Relaxed structures from a DFT study of ZrCl4 adsorbed on hydroxylated β-Ga2O3(010), with 5.8 terminal OH and 5.8 bridging OH per nm²

They can include metastable forms and reference structures, such as a clean host or a free molecule. Learned potentials proposed many of the starting structures, and made any amorphous part.

A slab (Cl4Ga48H32O88Zr), relaxed in r2SCAN+rVV10 with the first 64 atoms held:
173
Lattice="11.595 0 0 -2.9132 11.8541 0 0 0 33" pbc="T T F"
H 0.086 2.013 5
H 5.877 2.017 5.003
H 3.481 5.823 5.08
H 9.279 5.826 5.08
H 0.776 6.104 5.14
H 6.575 6.106 5.142
H 3.143 9.469 5.338
H 8.938 9.467 5.337
O 2.661 6.245 5.365
O 8.458 6.245 5.366
O -0.102 5.953 5.536
O 5.697 5.956 5.538
O 2.764 10.25 5.752
O 8.56 10.249 5.751
O -0.211 1.915 5.909
O 5.583 1.913 5.912
H -0.789 7.461 6.334
H 5.008 7.463 6.335
H 4.661 0.448 6.402
H 10.461 0.448 6.402
H -1.98 11.414 6.382
H 3.818 11.414 6.382
H 4.384 3.201 6.571
H 10.173 3.206 6.567
Ga 0.117 4.928 7.009
Ga 5.914 4.929 7.009
Ga 2.827 6.977 6.999
Ga 8.624 6.977 7
O 1.466 0.061 7.066
O 7.263 0.061 7.067
O -1.32 7.886 7.054
O 4.476 7.888 7.054
O 1.3 11.826 7.138
O 7.098 11.827 7.137
O 1.547 3.789 7.156
O 7.344 3.789 7.156
O 4.306 3.982 7.152
O 10.102 3.982 7.155
O 1.374 8.075 7.207
O 7.172 8.075 7.207
Ga 1.709 9.922 7.244
Ga 7.506 9.922 7.244
Ga 1.116 1.959 7.26
Ga 6.912 1.959 7.261
Ga 2.921 4.041 8.534
Ga 8.717 4.042 8.535
Ga 4.236 1.048 8.644
Ga 10.034 1.049 8.644
O 2.686 2.036 8.598
O 8.483 2.036 8.598
O 0.06 5.902 8.586
O 5.857 5.903 8.587
O 2.857 5.961 8.554
O 8.654 5.961 8.554
Ga -0.029 7.827 8.558
Ga 5.768 7.827 8.558
O 0.17 9.835 8.603
O 5.967 9.835 8.604
Ga -1.381 10.825 8.586
Ga 4.416 10.825 8.587
O 2.834 9.941 8.747
O 8.632 9.941 8.747
O 0.025 1.931 8.768
O 5.823 1.93 8.769
O -1.282 7.873 10.043
O 1.539 3.852 10.128
O 7.334 3.858 10.136
O 4.147 3.986 10.052
O 9.937 3.987 10.07
Ga -0.044 4.84 10.078
Ga 5.761 4.847 10.078
Ga 2.909 7 10.069
Ga 8.697 7.012 10.059
O 4.512 7.88 10.057
O 1.337 8.003 10.138
O 7.126 8.014 10.137
O 4.28 0.042 10.188
O 10.067 0.05 10.184
Ga 1.327 1.868 10.217
Ga 7.12 1.885 10.221
Ga 1.555 9.986 10.214
Ga 7.343 9.993 10.206
O -1.396 11.813 10.155
O 4.386 11.824 10.151
O 8.556 2.077 11.647
Ga 2.96 4.04 11.552
Ga 8.775 4.062 11.608
O 0.056 5.878 11.597
O 5.832 5.904 11.591
O 2.835 5.964 11.593
O 8.599 5.98 11.577
Ga -0.099 7.798 11.561
Ga 5.68 7.825 11.592
O 0.107 9.788 11.643
O 5.891 9.806 11.632
Ga 4.342 1.057 11.731
Ga 10.134 1.09 11.713
O 0.158 1.937 11.728
O 5.942 1.947 11.745
O 2.769 2.056 11.651
O 2.724 9.907 11.744
O 8.518 9.934 11.725
Ga -1.464 10.8 11.703
Ga 4.321 10.812 11.696
O 4.257 4.001 13.014
O -1.375 7.849 13.006
O 9.999 4.057 13.097
Ga 0.027 4.868 13.13
Ga 5.832 4.879 13.102
Ga 2.846 6.982 13.119
Ga 8.623 7.008 13.088
O 4.458 7.813 13.11
O 4.279 0.009 13.245
O 10.081 0.058 13.223
Ga 7.2 1.909 13.231
O 1.59 3.864 13.172
O 7.384 3.915 13.18
O 1.28 7.94 13.177
O 7.068 7.998 13.155
Ga 1.449 9.938 13.229
Ga 7.258 10.012 13.204
O 4.338 11.841 13.223
Ga 1.379 1.869 13.252
O -1.43 11.813 13.251
Ga 3.144 3.919 14.493
Ga -0.309 7.847 14.549
O 5.831 9.819 14.539
O 2.806 2.103 14.605
O 8.575 2.122 14.578
O 2.888 5.816 14.597
O 0.163 5.959 14.645
O 8.573 5.955 14.63
Ga 5.651 7.98 14.611
O 0.044 9.685 14.58
O 0.025 1.962 14.653
O 5.846 1.953 14.748
Ga 8.869 3.991 14.687
O 5.943 5.953 14.671
O 8.542 9.904 14.707
Ga 4.227 0.967 14.831
Ga 10.01 1.022 14.81
O 2.745 9.858 14.767
Ga -1.404 10.796 14.811
Ga 4.353 10.851 14.789
H 6.925 5.921 14.875
H -0.082 2.77 15.199
H -0.344 5.467 15.348
H 9.077 6.476 15.345
H 2.322 6.044 15.361
H 6.429 1.619 15.469
H 2.189 10.289 15.467
H 8.007 10.256 15.457
H 5.114 3.412 15.801
O 10.379 4.066 15.829
O 4.373 4.027 15.978
O -1.41 7.478 15.981
O 4.391 7.684 16.037
H 3.469 7.954 15.965
O 7.29 0.043 16.265
O 1.509 11.759 16.277
O 7.316 11.838 16.266
H -1.825 8.208 16.448
O -1.214 11.542 16.427
H 0.89 0.111 16.741
Cl 7.27 4.139 16.67
Cl 7.008 7.647 16.691
H 0.63 11.637 16.684
H 6.471 11.722 16.725
H 10.145 4.107 16.762
H 3.597 11.737 16.815
Zr 5.049 5.829 16.873
Cl 2.634 5.893 17.528
Cl 5.568 5.681 19.15

A slab (Cl4Ga48H32O88Zr), relaxed in r2SCAN+rVV10 with the first 64 atoms held:
173
Lattice="11.595 0 0 -2.9132 11.8541 0 0 0 33" pbc="T T F"
H 0.086 2.013 5
H 5.877 2.017 5.003
H 3.481 5.823 5.08
H 9.279 5.826 5.08
H 0.776 6.104 5.14
H 6.575 6.106 5.142
H 3.143 9.469 5.338
H 8.938 9.467 5.337
O 2.661 6.245 5.365
O 8.458 6.245 5.366
O -0.102 5.953 5.536
O 5.697 5.956 5.538
O 2.764 10.25 5.752
O 8.56 10.249 5.751
O -0.211 1.915 5.909
O 5.583 1.913 5.912
H -0.789 7.461 6.334
H 5.008 7.463 6.335
H 4.661 0.448 6.402
H 10.461 0.448 6.402
H -1.98 11.414 6.382
H 3.818 11.414 6.382
H 4.384 3.201 6.571
H 10.173 3.206 6.567
Ga 0.117 4.928 7.009
Ga 5.914 4.929 7.009
Ga 2.827 6.977 6.999
Ga 8.624 6.977 7
O 1.466 0.061 7.066
O 7.263 0.061 7.067
O -1.32 7.886 7.054
O 4.476 7.888 7.054
O 1.3 11.826 7.138
O 7.098 11.827 7.137
O 1.547 3.789 7.156
O 7.344 3.789 7.156
O 4.306 3.982 7.152
O 10.102 3.982 7.155
O 1.374 8.075 7.207
O 7.172 8.075 7.207
Ga 1.709 9.922 7.244
Ga 7.506 9.922 7.244
Ga 1.116 1.959 7.26
Ga 6.912 1.959 7.261
Ga 2.921 4.041 8.534
Ga 8.717 4.042 8.535
Ga 4.236 1.048 8.644
Ga 10.034 1.049 8.644
O 2.686 2.036 8.598
O 8.483 2.036 8.598
O 0.06 5.902 8.586
O 5.857 5.903 8.587
O 2.857 5.961 8.554
O 8.654 5.961 8.554
Ga -0.029 7.827 8.558
Ga 5.768 7.827 8.558
O 0.17 9.835 8.603
O 5.967 9.835 8.604
Ga -1.381 10.825 8.586
Ga 4.416 10.825 8.587
O 2.834 9.941 8.747
O 8.632 9.941 8.747
O 0.025 1.931 8.768
O 5.823 1.93 8.769
O 9.947 3.976 10.049
O -1.29 7.887 10.042
O 4.511 7.876 10.045
O 1.541 3.85 10.138
O 7.34 3.848 10.131
O 4.148 3.985 10.053
Ga -0.037 4.838 10.069
Ga 5.763 4.845 10.081
Ga 2.899 7.004 10.072
Ga 8.702 7.003 10.074
O 1.328 8.016 10.137
O 7.132 8.009 10.142
O 4.398 11.816 10.15
O 4.272 0.047 10.186
O 10.075 0.045 10.188
Ga 1.328 1.877 10.221
Ga 7.128 1.873 10.212
Ga 1.544 9.989 10.207
Ga 7.345 9.987 10.213
O -1.404 11.822 10.151
Ga 8.781 4.049 11.565
Ga 2.988 4.057 11.576
O 0.039 5.902 11.569
O 5.853 5.885 11.596
O 2.81 5.974 11.595
O 8.628 5.965 11.594
Ga -0.128 7.819 11.573
Ga 5.683 7.801 11.574
O 5.898 9.795 11.646
Ga 4.351 1.066 11.723
Ga 10.155 1.056 11.731
O 5.969 1.92 11.739
O 8.577 2.049 11.651
O 2.776 2.061 11.657
O 0.084 9.816 11.651
O 2.696 9.947 11.738
O 8.505 9.947 11.75
Ga -1.484 10.825 11.704
Ga 4.321 10.79 11.684
O 0.171 1.922 11.752
O 4.27 3.998 13.017
O 10.091 3.988 13.009
O -1.418 7.861 13.029
O 4.407 7.859 13.016
O 7.451 3.913 13.147
Ga 0.075 4.893 13.088
Ga 5.866 4.864 13.129
Ga 2.805 7.001 13.128
Ga 8.604 6.953 13.144
O 1.225 7.957 13.142
Ga 7.237 1.887 13.218
O 1.623 3.903 13.178
O 7.055 7.945 13.175
Ga 7.252 9.945 13.237
Ga 1.417 9.965 13.221
O -1.431 11.845 13.249
O 4.371 11.805 13.234
O 4.279 0.048 13.268
O 10.074 0.028 13.265
Ga 1.428 1.917 13.254
Ga 8.986 3.994 14.517
Ga -0.305 7.854 14.544
O 5.875 2.05 14.611
O 8.583 2.149 14.613
O 2.802 2.175 14.636
Ga 3.199 4.036 14.565
O 2.82 5.934 14.638
O 5.885 5.926 14.64
O 0.089 5.958 14.599
Ga 5.499 7.826 14.556
O 0.052 9.702 14.613
O 5.872 9.689 14.602
O 2.779 9.809 14.622
O 0.068 1.947 14.731
O 8.651 5.883 14.679
Ga 4.382 10.731 14.727
Ga 10.03 1.041 14.802
Ga 4.283 1.113 14.772
O 8.571 9.925 14.755
Ga -1.378 10.83 14.794
H -0.089 2.782 15.225
H -0.344 5.481 15.342
H 5.381 5.459 15.369
H 3.321 6.407 15.364
H 9.157 6.39 15.379
H 6.28 2.194 15.495
H 2.393 9.678 15.514
H 8.02 10.247 15.497
O 10.321 3.999 15.856
O 4.282 4.335 16.01
O -1.364 7.5 16.018
O 4.414 7.533 15.999
H 1.473 0.803 16.234
O 4.35 11.607 16.331
O -1.141 11.745 16.338
O 7.033 11.827 16.279
O 4.401 0.269 16.391
H 3.465 0.014 16.619
H 4.595 3.63 16.588
H -1.609 8.227 16.594
H 4.127 8.237 16.593
H 5.295 11.741 16.588
H 10.026 4.012 16.771
H 10.411 0.314 17.051
Cl 6.402 2.451 17.615
Cl 2.4 9.475 17.694
Zr 5.864 0.029 18.023
Cl 4.847 11.55 19.414
Cl 4.141 0.43 19.584

A slab (Cl4Ga48H32O88Zr), relaxed in r2SCAN+rVV10 with the first 64 atoms held:
173
Lattice="11.595 0 0 -2.9132 11.8541 0 0 0 33" pbc="T T F"
H 0.086 2.013 5
H 5.877 2.017 5.003
H 3.481 5.823 5.08
H 9.279 5.826 5.08
H 0.776 6.104 5.14
H 6.575 6.106 5.142
H 3.143 9.469 5.338
H 8.938 9.467 5.337
O 2.661 6.245 5.365
O 8.458 6.245 5.366
O -0.102 5.953 5.536
O 5.697 5.956 5.538
O 2.764 10.25 5.752
O 8.56 10.249 5.751
O -0.211 1.915 5.909
O 5.583 1.913 5.912
H -0.789 7.461 6.334
H 5.008 7.463 6.335
H 4.661 0.448 6.402
H 10.461 0.448 6.402
H -1.98 11.414 6.382
H 3.818 11.414 6.382
H 4.384 3.201 6.571
H 10.173 3.206 6.567
Ga 0.117 4.928 7.009
Ga 5.914 4.929 7.009
Ga 2.827 6.977 6.999
Ga 8.624 6.977 7
O 1.466 0.061 7.066
O 7.263 0.061 7.067
O -1.32 7.886 7.054
O 4.476 7.888 7.054
O 1.3 11.826 7.138
O 7.098 11.827 7.137
O 1.547 3.789 7.156
O 7.344 3.789 7.156
O 4.306 3.982 7.152
O 10.102 3.982 7.155
O 1.374 8.075 7.207
O 7.172 8.075 7.207
Ga 1.709 9.922 7.244
Ga 7.506 9.922 7.244
Ga 1.116 1.959 7.26
Ga 6.912 1.959 7.261
Ga 2.921 4.041 8.534
Ga 8.717 4.042 8.535
Ga 4.236 1.048 8.644
Ga 10.034 1.049 8.644
O 2.686 2.036 8.598
O 8.483 2.036 8.598
O 0.06 5.902 8.586
O 5.857 5.903 8.587
O 2.857 5.961 8.554
O 8.654 5.961 8.554
Ga -0.029 7.827 8.558
Ga 5.768 7.827 8.558
O 0.17 9.835 8.603
O 5.967 9.835 8.604
Ga -1.381 10.825 8.586
Ga 4.416 10.825 8.587
O 2.834 9.941 8.747
O 8.632 9.941 8.747
O 0.025 1.931 8.768
O 5.823 1.93 8.769
O -1.283 7.878 10.044
O 4.505 7.872 10.041
O 1.538 3.854 10.13
O 7.338 3.859 10.133
O 4.146 3.991 10.057
O 9.937 3.988 10.071
Ga -0.045 4.843 10.08
Ga 5.765 4.845 10.083
Ga 2.897 6.998 10.072
Ga 8.703 7.01 10.06
O 1.332 8.008 10.138
O 7.127 8.008 10.131
O 4.274 0.046 10.187
O 10.071 0.05 10.186
Ga 1.326 1.872 10.22
Ga 7.125 1.882 10.216
Ga 1.551 9.99 10.213
Ga 7.344 9.994 10.206
O -1.401 11.817 10.156
O 4.394 11.82 10.151
Ga 5.684 7.809 11.549
O 8.564 2.076 11.644
Ga 2.96 4.049 11.556
Ga 8.773 4.062 11.609
O 0.044 5.888 11.595
O 5.833 5.89 11.608
O 2.811 5.967 11.598
O 8.6 5.98 11.578
Ga -0.106 7.808 11.568
O 0.102 9.797 11.646
O 5.895 9.79 11.628
Ga 4.347 1.069 11.726
Ga 10.138 1.083 11.719
O 0.159 1.941 11.734
O 5.953 1.945 11.731
O 2.77 2.07 11.659
O 2.717 9.918 11.739
O 8.521 9.921 11.724
Ga -1.468 10.805 11.706
Ga 4.325 10.799 11.692
O 4.236 4.047 13.043
O 4.417 7.813 13.032
O -1.386 7.852 13.018
O 9.99 4.083 13.105
Ga 0.018 4.889 13.135
Ga 5.837 4.869 13.134
Ga 2.806 6.977 13.133
Ga 8.629 6.98 13.105
O 4.274 0.029 13.243
O 10.092 0.038 13.221
Ga 7.217 1.892 13.224
O 1.58 3.886 13.181
O 7.397 3.924 13.178
O 1.259 7.952 13.168
O 7.063 7.965 13.153
Ga 1.45 9.957 13.23
Ga 7.276 9.994 13.208
O 4.359 11.825 13.221
Ga 1.376 1.874 13.26
O -1.436 11.815 13.256
Ga 3.1 3.947 14.5
Ga 5.58 7.947 14.472
O 5.851 9.77 14.535
O 5.821 1.992 14.597
O 2.782 2.12 14.618
O 8.601 2.102 14.553
O 2.911 5.858 14.629
O 0.148 5.979 14.646
Ga -0.311 7.862 14.559
O 0.055 9.697 14.595
O 0.018 1.969 14.652
Ga 8.867 3.979 14.692
O 5.951 5.959 14.735
O 8.54 5.972 14.68
O 2.765 9.881 14.72
O 8.552 9.891 14.721
Ga 4.241 1.016 14.812
Ga 10.021 1 14.812
Ga -1.398 10.802 14.82
Ga 4.386 10.852 14.791
H 6.946 5.937 14.915
H -0.108 2.782 15.188
H 6.178 2.437 15.392
H -0.347 5.485 15.354
H 9.074 6.501 15.377
H 2.577 6.197 15.487
H 2.234 10.246 15.464
H 8.014 10.286 15.453
O 10.377 4.071 15.832
O -1.439 7.493 15.979
O 4.579 7.64 16.014
O 4.167 4.037 16.093
O 4.476 0.029 16.298
O 7.346 11.803 16.257
O 4.556 11.538 16.434
O -1.202 11.568 16.427
H -1.826 8.217 16.478
H 4.27 8.382 16.546
Cl 7.227 3.919 16.554
H 0.886 0.101 16.746
H 0.692 11.721 16.705
H 6.491 11.66 16.697
H 6.636 0.028 16.782
H 3.933 3.384 16.765
H 10.143 4.094 16.766
Zr 5.126 5.764 16.995
Cl 7.081 7.192 17.431
Cl 2.768 6.283 17.68
Cl 5.286 4.742 19.117

A slab (Cl4Ga48H32O88Zr), relaxed in r2SCAN+rVV10 with the first 64 atoms held:
173
Lattice="11.595 0 0 -2.9132 11.8541 0 0 0 33" pbc="T T F"
H 0.086 2.013 5
H 5.877 2.017 5.003
H 3.481 5.823 5.08
H 9.279 5.826 5.08
H 0.776 6.104 5.14
H 6.575 6.106 5.142
H 3.143 9.469 5.338
H 8.938 9.467 5.337
O 2.661 6.245 5.365
O 8.458 6.245 5.366
O -0.102 5.953 5.536
O 5.697 5.956 5.538
O 2.764 10.25 5.752
O 8.56 10.249 5.751
O -0.211 1.915 5.909
O 5.583 1.913 5.912
H -0.789 7.461 6.334
H 5.008 7.463 6.335
H 4.661 0.448 6.402
H 10.461 0.448 6.402
H -1.98 11.414 6.382
H 3.818 11.414 6.382
H 4.384 3.201 6.571
H 10.173 3.206 6.567
Ga 0.117 4.928 7.009
Ga 5.914 4.929 7.009
Ga 2.827 6.977 6.999
Ga 8.624 6.977 7
O 1.466 0.061 7.066
O 7.263 0.061 7.067
O -1.32 7.886 7.054
O 4.476 7.888 7.054
O 1.3 11.826 7.138
O 7.098 11.827 7.137
O 1.547 3.789 7.156
O 7.344 3.789 7.156
O 4.306 3.982 7.152
O 10.102 3.982 7.155
O 1.374 8.075 7.207
O 7.172 8.075 7.207
Ga 1.709 9.922 7.244
Ga 7.506 9.922 7.244
Ga 1.116 1.959 7.26
Ga 6.912 1.959 7.261
Ga 2.921 4.041 8.534
Ga 8.717 4.042 8.535
Ga 4.236 1.048 8.644
Ga 10.034 1.049 8.644
O 2.686 2.036 8.598
O 8.483 2.036 8.598
O 0.06 5.902 8.586
O 5.857 5.903 8.587
O 2.857 5.961 8.554
O 8.654 5.961 8.554
Ga -0.029 7.827 8.558
Ga 5.768 7.827 8.558
O 0.17 9.835 8.603
O 5.967 9.835 8.604
Ga -1.381 10.825 8.586
Ga 4.416 10.825 8.587
O 2.834 9.941 8.747
O 8.632 9.941 8.747
O 0.025 1.931 8.768
O 5.823 1.93 8.769
O -1.278 7.875 10.047
O 1.537 3.856 10.128
O 7.337 3.864 10.127
O 4.147 3.99 10.052
O 9.933 3.992 10.075
Ga -0.049 4.841 10.075
Ga 5.765 4.849 10.083
Ga 2.909 7.002 10.068
Ga 8.701 7.01 10.065
O 4.516 7.873 10.059
O 1.338 8.005 10.143
O 7.126 8.005 10.136
O 4.275 0.041 10.186
O 10.072 0.049 10.184
Ga 1.325 1.868 10.215
Ga 7.124 1.885 10.216
Ga 1.561 9.986 10.215
Ga 7.342 9.99 10.204
O -1.397 11.812 10.156
O 4.388 11.82 10.153
Ga 2.954 4.048 11.54
O 2.761 2.066 11.649
O 8.555 2.083 11.633
Ga 8.758 4.074 11.616
O 0.062 5.883 11.594
O 5.824 5.885 11.612
O 2.825 5.97 11.598
O 8.606 5.99 11.587
Ga -0.101 7.799 11.568
Ga 5.698 7.809 11.59
O 0.112 9.783 11.65
O 5.902 9.796 11.625
Ga 4.345 1.077 11.714
Ga 10.128 1.095 11.71
O 0.153 1.946 11.722
O 5.943 1.964 11.726
O 2.73 9.907 11.746
O 8.529 9.903 11.717
Ga -1.464 10.789 11.697
Ga 4.333 10.804 11.7
O 4.203 4.025 13.031
O -1.351 7.82 13.034
O 9.978 4.068 13.106
Ga -0.009 4.873 13.119
Ga 5.809 4.859 13.13
Ga 2.883 6.996 13.117
Ga 8.634 6.976 13.131
O 4.489 7.809 13.098
O 4.288 0.03 13.226
O 10.106 0.045 13.204
Ga 1.359 1.85 13.244
Ga 7.214 1.917 13.22
O 1.558 3.873 13.187
O 7.378 3.934 13.169
O 1.311 7.949 13.211
O 7.074 7.963 13.181
Ga 1.452 9.959 13.223
Ga 7.278 10 13.195
O -1.431 11.802 13.241
O 4.341 11.852 13.215
O 8.616 2.107 14.522
Ga 3.057 3.895 14.465
O 5.854 9.835 14.495
O 0.029 1.952 14.65
O 2.783 2.076 14.598
O 5.804 2.051 14.609
Ga -0.281 7.87 14.572
Ga 5.681 7.993 14.624
O 0.062 9.711 14.578
Ga 8.86 3.987 14.734
O 0.215 5.949 14.659
O 2.807 5.865 14.679
O 8.597 5.948 14.662
O 8.558 9.893 14.708
Ga 4.26 1.01 14.791
Ga 10.023 0.996 14.801
O 5.633 5.863 14.753
O 2.74 9.972 14.769
Ga -1.399 10.803 14.811
Ga 4.411 10.903 14.803
H 1.85 5.955 14.955
H -0.112 2.78 15.164
H 6.437 5.61 15.268
H 6.224 2.415 15.418
H -0.303 5.437 15.356
H 9.059 6.46 15.386
H 8.02 10.271 15.446
H 3.356 8.572 15.499
H 2.202 10.429 15.472
O 10.452 4.071 15.804
O 4.103 8.009 15.804
O -1.35 7.511 16.02
O 3.799 4.162 16.205
O 4.47 0.012 16.28
O 7.365 11.815 16.255
O -1.19 11.548 16.427
O 4.572 11.701 16.393
Cl 7.309 3.96 16.519
H -1.663 8.258 16.537
H 0.905 0.099 16.743
H 10.25 4.072 16.746
Zr 4.196 6.18 16.708
Cl 6.671 7.574 16.725
H 0.674 11.701 16.665
H 6.516 11.678 16.707
H 6.634 0.067 16.791
H 3.918 3.438 16.829
Cl 1.982 6.663 17.492
Cl 4.922 5.559 18.858

A slab (Cl4Ga48H32O88Zr), relaxed in r2SCAN+rVV10 with the first 64 atoms held:
173
Lattice="11.595 0 0 -2.9132 11.8541 0 0 0 33" pbc="T T F"
H 0.086 2.013 5
H 5.877 2.017 5.003
H 3.481 5.823 5.08
H 9.279 5.826 5.08
H 0.776 6.104 5.14
H 6.575 6.106 5.142
H 3.143 9.469 5.338
H 8.938 9.467 5.337
O 2.661 6.245 5.365
O 8.458 6.245 5.366
O -0.102 5.953 5.536
O 5.697 5.956 5.538
O 2.764 10.25 5.752
O 8.56 10.249 5.751
O -0.211 1.915 5.909
O 5.583 1.913 5.912
H -0.789 7.461 6.334
H 5.008 7.463 6.335
H 4.661 0.448 6.402
H 10.461 0.448 6.402
H -1.98 11.414 6.382
H 3.818 11.414 6.382
H 4.384 3.201 6.571
H 10.173 3.206 6.567
Ga 0.117 4.928 7.009
Ga 5.914 4.929 7.009
Ga 2.827 6.977 6.999
Ga 8.624 6.977 7
O 1.466 0.061 7.066
O 7.263 0.061 7.067
O -1.32 7.886 7.054
O 4.476 7.888 7.054
O 1.3 11.826 7.138
O 7.098 11.827 7.137
O 1.547 3.789 7.156
O 7.344 3.789 7.156
O 4.306 3.982 7.152
O 10.102 3.982 7.155
O 1.374 8.075 7.207
O 7.172 8.075 7.207
Ga 1.709 9.922 7.244
Ga 7.506 9.922 7.244
Ga 1.116 1.959 7.26
Ga 6.912 1.959 7.261
Ga 2.921 4.041 8.534
Ga 8.717 4.042 8.535
Ga 4.236 1.048 8.644
Ga 10.034 1.049 8.644
O 2.686 2.036 8.598
O 8.483 2.036 8.598
O 0.06 5.902 8.586
O 5.857 5.903 8.587
O 2.857 5.961 8.554
O 8.654 5.961 8.554
Ga -0.029 7.827 8.558
Ga 5.768 7.827 8.558
O 0.17 9.835 8.603
O 5.967 9.835 8.604
Ga -1.381 10.825 8.586
Ga 4.416 10.825 8.587
O 2.834 9.941 8.747
O 8.632 9.941 8.747
O 0.025 1.931 8.768
O 5.823 1.93 8.769
O -1.279 7.874 10.046
O 1.536 3.856 10.128
O 7.337 3.864 10.127
O 4.147 3.99 10.052
O 9.932 3.992 10.075
Ga -0.05 4.841 10.076
Ga 5.765 4.849 10.084
Ga 2.909 7.002 10.068
Ga 8.701 7.011 10.064
O 4.516 7.873 10.058
O 1.337 8.005 10.143
O 7.126 8.005 10.136
O 4.275 0.041 10.186
O 10.072 0.049 10.184
Ga 1.325 1.868 10.215
Ga 7.123 1.886 10.216
Ga 1.56 9.986 10.215
Ga 7.341 9.99 10.204
O -1.398 11.812 10.156
O 4.388 11.82 10.153
Ga 2.954 4.048 11.54
O 2.76 2.066 11.649
O 8.554 2.083 11.633
Ga 8.757 4.074 11.616
O 0.061 5.883 11.594
O 5.823 5.885 11.612
O 2.824 5.971 11.598
O 8.605 5.99 11.586
Ga -0.102 7.799 11.568
Ga 5.697 7.81 11.59
O 0.111 9.783 11.65
O 5.901 9.796 11.625
Ga 4.344 1.077 11.714
Ga 10.127 1.095 11.71
O 0.152 1.947 11.722
O 5.942 1.964 11.726
O 2.728 9.907 11.747
O 8.527 9.903 11.717
Ga -1.466 10.789 11.697
Ga 4.332 10.805 11.701
O 4.202 4.026 13.032
O -1.353 7.819 13.033
O 9.977 4.068 13.107
Ga -0.011 4.873 13.119
Ga 5.807 4.859 13.13
Ga 2.881 6.996 13.118
Ga 8.632 6.976 13.131
O 4.487 7.809 13.098
O 4.286 0.031 13.226
O 7.252 -0.001 13.215
O 10.104 0.045 13.205
Ga 1.357 1.851 13.244
Ga 7.213 1.917 13.22
O 1.556 3.874 13.187
O 7.376 3.934 13.168
O 1.309 7.949 13.211
O 7.072 7.963 13.182
Ga 1.45 9.96 13.224
Ga 7.277 10 13.195
O -1.433 11.803 13.241
O 8.614 2.108 14.523
Ga 3.055 3.896 14.465
O 5.852 9.835 14.495
O 0.026 1.954 14.649
O 2.781 2.077 14.598
O 5.802 2.052 14.609
Ga -0.283 7.87 14.572
Ga 5.68 7.993 14.625
O 0.058 9.711 14.578
Ga 8.858 3.988 14.735
O 0.214 5.949 14.661
O 2.804 5.866 14.68
O 8.595 5.948 14.662
O 8.556 9.893 14.71
Ga 4.258 1.011 14.791
Ga 10.02 0.997 14.801
O 5.629 5.863 14.754
O 2.737 9.973 14.769
Ga -1.401 10.804 14.811
Ga 4.409 10.903 14.803
H 1.846 5.955 14.955
H -0.114 2.781 15.165
H 6.432 5.608 15.27
H 6.222 2.417 15.417
H -0.306 5.436 15.356
H 9.06 6.462 15.384
H 8.018 10.271 15.448
H 3.353 8.573 15.497
H 2.199 10.431 15.473
O 10.45 4.072 15.806
O 4.099 8.01 15.803
O -1.355 7.508 16.018
O 3.792 4.164 16.206
O 4.467 0.013 16.28
O 7.363 11.817 16.256
O -1.192 11.55 16.427
O 4.57 11.702 16.393
Cl 7.304 3.962 16.518
H -1.679 8.254 16.53
H 0.904 0.101 16.743
H 10.248 4.075 16.748
Zr 4.19 6.182 16.709
Cl 6.667 7.576 16.726
H 0.671 11.704 16.665
H 6.514 11.681 16.709
H 6.632 0.07 16.791
H 3.911 3.44 16.83
Cl 1.978 6.664 17.493
Cl 4.919 5.556 18.857
